Relaxed structures from a DFT study of gaseous YCl3(PH3); name: trichloro(phosphine)yttrium

They can include metastable forms and fragments. An ion may have rearranged or come apart. Learned potentials proposed many of the starting structures.

The neutral form of YCl3(PH3) (3 Cl, 3 H, 1 P and 1 Y atoms, singlet), relaxed in ωB97X-D3(BJ):
8
pbc="F F F"
Y -0.997 -1.239 -0.381
Cl 0.907 -2.594 -1.123
Cl -2.268 0.072 -2.018
Cl -1.798 -1.44 1.928
P 0.732 0.928 0.282
H 1.738 0.685 1.231
H 1.509 1.49 -0.744
H 0.177 2.099 0.824

The cation of YCl3(PH3) (3 Cl, 3 H, 1 P and 1 Y atoms, charge +1, doublet), relaxed in ωB97X-D3(BJ):
8
pbc="F F F"
Y -1.279 -1.603 -0.422
Cl 1.075 -1.981 -0.882
Cl -1.733 0.453 -1.63
Cl -1.247 -0.85 1.888
P 0.557 0.696 0.184
H 1.526 0.356 1.132
H 1.238 1.128 -0.958
H -0.137 1.8 0.687

The anion of YCl3(PH3) (3 Cl, 3 H, 1 P and 1 Y atoms, charge -1, doublet), relaxed in ωB97X-D3(BJ):
8
pbc="F F F"
Y -0.993 -0.949 0.618
Cl 0.784 -2.566 -0.191
Cl -2.414 0.239 -1.113
Cl -2.462 -2.037 2.359
P 0.907 0.95 -0.274
H 2.181 0.97 0.327
H 1.386 1.076 -1.62
H 0.612 2.317 -0.107

The neutral form of YCl2(PH3) (2 Cl, 3 H, 1 P and 1 Y atoms, doublet), relaxed in ωB97X-D3(BJ):
7
pbc="F F F"
Y -1.284 -0.89 0.087
Cl -0.666 -3.234 -0.385
Cl -3.425 0.23 0.595
P 0.853 0.763 -0.023
H 1.125 1.769 -0.986
H 1.926 -0.097 -0.336
H 1.471 1.458 1.049

The cation of YCl2(PH3) (2 Cl, 3 H, 1 P and 1 Y atoms, charge +1, singlet), relaxed in ωB97X-D3(BJ):
7
pbc="F F F"
Y -1.391 -1.124 0.637
Cl -1.314 -2.17 -1.485
Cl -2.678 0.857 0.797
P 0.986 0.338 0.149
H 0.788 1.115 -1.003
H 2.185 -0.322 -0.162
H 1.424 1.306 1.067

The anion of YCl2(PH3) (2 Cl, 3 H, 1 P and 1 Y atoms, charge -1, singlet), relaxed in ωB97X-D3(BJ):
7
pbc="F F F"
Y -2.346 -1.359 0.091
Cl -1.509 -3.273 -1.271
Cl -2.067 0.983 0.923
P 1.417 1.474 0.048
H 2.669 0.84 -0.175
H 0.712 0.612 -0.82
H 1.124 0.723 1.205
